Relaxed structures: F-43m CdTe(110) on Fm-3m Na2O(110)

3 cells of CdTe(110) on 4 of Na2O(110), with [1-1-2] along [1-10]; the film is strained by −3.4% and −3.4% in the plane and +3.6% along its normal. The learned potential PET-MAD placed the film on the substrate, for up to three pairs of terminations. DFT then relaxed up to 6 Å on each side of the interface, with the rest of the substrate held and the rest of the film rigid, and the same atoms of each slab alone.

The interface (30 Cd, 80 Na, 40 O and 30 Te atoms), relaxed in r2SCAN+rVV10:
180
Lattice="7.723 0 0 0 10.922 0 0 0 56" pbc="T T F"
Na 0.003 1.464 7.21
Na 3.864 1.464 7.21
Na 0.002 3.99 7.214
Na 3.864 3.99 7.214
Na 0.003 6.925 7.21
Na 3.864 6.925 7.21
Na 0.002 9.451 7.214
Na 3.864 9.451 7.214
O 1.933 2.729 7.365
O 5.794 2.729 7.365
O 1.933 8.19 7.365
O 5.794 8.19 7.365
O 0 -0.001 9.101
O 3.862 -0.001 9.101
O 0 5.46 9.101
O 3.862 5.46 9.101
Na 1.932 1.36 9.187
Na 5.793 1.36 9.187
Na 1.931 4.098 9.185
Na 5.792 4.098 9.185
Na 1.932 6.821 9.187
Na 5.793 6.821 9.187
Na 1.931 9.559 9.185
Na 5.792 9.559 9.185
Na 0 1.367 11.096
Na 3.862 1.367 11.096
O 1.932 2.73 11.114
O 5.794 2.73 11.114
Na 0 4.093 11.097
Na 3.861 4.093 11.097
Na 0 6.829 11.096
Na 3.862 6.829 11.096
O 1.932 8.191 11.114
O 5.794 8.191 11.114
Na 0 9.554 11.097
Na 3.861 9.554 11.097
O 0 0 13.016
O 3.862 0 13.016
Na 1.931 1.365 13.016
Na 5.792 1.365 13.016
Na 1.931 4.096 13.016
Na 5.792 4.096 13.016
O 0 5.461 13.016
O 3.862 5.461 13.016
Na 1.931 6.826 13.016
Na 5.792 6.826 13.016
Na 1.931 9.557 13.016
Na 5.792 9.557 13.016
Na 0 1.365 14.947
Na 3.862 1.365 14.947
O 1.931 2.731 14.947
O 5.792 2.731 14.947
Na 0 4.096 14.947
Na 3.862 4.096 14.947
Na 0 6.826 14.947
Na 3.862 6.826 14.947
O 1.931 8.192 14.947
O 5.792 8.192 14.947
Na 0 9.557 14.947
Na 3.862 9.557 14.947
O 0 0 16.878
O 3.862 0 16.878
Na 1.931 1.365 16.878
Na 5.792 1.365 16.878
Na 1.931 4.096 16.878
Na 5.792 4.096 16.878
O 0 5.461 16.878
O 3.862 5.461 16.878
Na 1.931 6.826 16.878
Na 5.792 6.826 16.878
Na 1.931 9.557 16.878
Na 5.792 9.557 16.878
Na 0 1.365 18.808
Na 3.862 1.365 18.808
O 1.931 2.731 18.808
O 5.792 2.731 18.808
Na 0 4.096 18.808
Na 3.862 4.096 18.808
Na 0 6.826 18.808
Na 3.862 6.826 18.808
O 1.931 8.192 18.808
O 5.792 8.192 18.808
Na 0 9.557 18.808
Na 3.862 9.557 18.808
O 7.718 5.475 20.648
Na 1.897 1.34 20.741
Na 5.805 1.358 20.701
Na 1.935 4.097 20.71
Na 5.722 4.119 20.744
O 3.88 10.895 20.652
O 3.842 5.475 20.801
Na 1.967 6.829 20.764
Na 5.765 6.822 20.79
Na 5.866 9.546 20.771
Na 1.92 9.553 20.766
O 7.722 10.912 20.806
Na 3.933 1.337 22.503
Na 7.696 4.069 22.463
Na 3.947 9.471 22.51
O 1.874 2.669 22.63
Na 0.042 6.841 22.556
Na 7.567 1.451 22.741
O 5.696 2.779 22.663
Na 3.703 4.048 22.745
O 1.975 8.185 22.78
O 5.862 8.181 22.816
Na 3.847 6.784 22.877
Na 0.106 9.585 22.856
O 7.672 5.382 24.205
O 3.973 10.831 24.215
Na 2.073 1.103 24.286
Na 5.802 4.21 24.463
Na 1.562 3.921 24.65
O 3.601 5.332 24.747
Na 5.843 9.751 24.68
O 7.611 0.397 24.752
Na 5.472 1.434 24.816
Na 1.668 6.635 24.773
Na 6.091 6.827 24.752
Na 2.485 9.363 24.776
Cd 0.474 0.614 26.811
Cd 3.565 4.734 26.832
Te 3.086 1.91 27.015
Te 0.654 8.698 27.063
Te 6.272 5.046 27.357
Cd 6.048 7.622 28.149
Cd 4.377 1.132 29.342
Te 7.157 1.458 29.373
Te 2.189 5.243 29.389
Cd 1.845 7.975 29.522
Te 4.394 9.158 29.633
Cd 7.338 4.21 29.779
Cd 0.612 0.803 31.883
Te 3.264 1.657 31.881
Cd 3.186 4.444 31.883
Te 5.839 5.297 31.881
Cd 5.76 8.085 31.883
Te 0.69 8.938 31.881
Cd 4.473 0.803 34.273
Te 7.126 1.657 34.272
Cd 7.047 4.444 34.273
Te 1.977 5.297 34.272
Cd 1.899 8.085 34.273
Te 4.551 8.938 34.272
Cd 0.612 0.803 36.664
Te 3.264 1.657 36.663
Cd 3.186 4.444 36.664
Te 5.839 5.297 36.663
Cd 5.76 8.085 36.664
Te 0.69 8.938 36.663
Cd 4.473 0.803 39.055
Te 7.126 1.657 39.053
Cd 7.047 4.444 39.055
Te 1.977 5.297 39.053
Cd 1.899 8.085 39.055
Te 4.551 8.938 39.053
Cd 0.612 0.803 41.446
Te 3.264 1.657 41.444
Cd 3.186 4.444 41.446
Te 5.839 5.297 41.444
Cd 5.76 8.085 41.446
Te 0.69 8.938 41.444
Cd 4.473 0.803 43.836
Te 7.126 1.657 43.835
Cd 7.047 4.444 43.836
Te 1.977 5.297 43.835
Cd 1.899 8.085 43.836
Te 4.551 8.938 43.835
Te 3.205 1.696 46.152
Te 5.78 5.337 46.152
Te 0.631 8.978 46.152
Cd 0.532 0.858 46.32
Cd 3.106 4.499 46.32
Cd 5.681 8.14 46.32
Cd 4.876 0.527 48.001
Cd 7.45 4.168 48.001
Cd 2.302 7.809 48.001
Te 7.282 1.556 48.851
Te 2.133 5.197 48.851
Te 4.707 8.837 48.851

The strained slab of F-43m CdTe(110) alone (30 Cd and 30 Te atoms), relaxed in r2SCAN+rVV10:
60
Lattice="7.723 0 0 0 10.922 0 0 0 35.84" pbc="T T F"
Te 3.422 1.577 6.927
Te 5.996 5.217 6.927
Te 0.848 8.858 6.927
Cd 1.016 0.549 7.78
Cd 3.59 4.189 7.78
Cd 6.164 7.83 7.78
Cd 4.397 0.879 9.459
Cd 6.971 4.52 9.459
Cd 1.822 8.16 9.459
Te 7.07 1.717 9.629
Te 1.921 5.358 9.629
Te 4.495 8.998 9.629
Cd 0.615 0.824 11.945
Te 3.267 1.677 11.943
Cd 3.189 4.464 11.945
Te 5.842 5.318 11.943
Cd 5.763 8.105 11.945
Te 0.693 8.958 11.943
Cd 4.476 0.824 14.335
Te 7.129 1.677 14.334
Cd 7.051 4.464 14.335
Te 1.98 5.318 14.334
Cd 1.902 8.105 14.335
Te 4.555 8.958 14.334
Cd 0.615 0.824 16.726
Te 3.267 1.677 16.725
Cd 3.189 4.464 16.726
Te 5.842 5.318 16.725
Cd 5.763 8.105 16.726
Te 0.693 8.958 16.725
Cd 4.476 0.824 19.117
Te 7.129 1.677 19.116
Cd 7.051 4.464 19.117
Te 1.98 5.318 19.116
Cd 1.902 8.105 19.117
Te 4.555 8.958 19.116
Cd 0.615 0.824 21.508
Te 3.267 1.677 21.506
Cd 3.189 4.464 21.508
Te 5.842 5.318 21.506
Cd 5.763 8.105 21.508
Te 0.693 8.958 21.506
Cd 4.476 0.824 23.898
Te 7.129 1.677 23.897
Cd 7.051 4.464 23.898
Te 1.98 5.318 23.897
Cd 1.902 8.105 23.898
Te 4.555 8.958 23.897
Te 3.209 1.717 26.214
Te 5.783 5.357 26.214
Te 0.634 8.998 26.214
Cd 0.535 0.879 26.382
Cd 3.109 4.519 26.382
Cd 5.684 8.16 26.382
Cd 4.879 0.547 28.063
Cd 7.454 4.188 28.063
Cd 2.305 7.829 28.063
Te 7.285 1.576 28.913
Te 2.136 5.217 28.913
Te 4.71 8.857 28.913
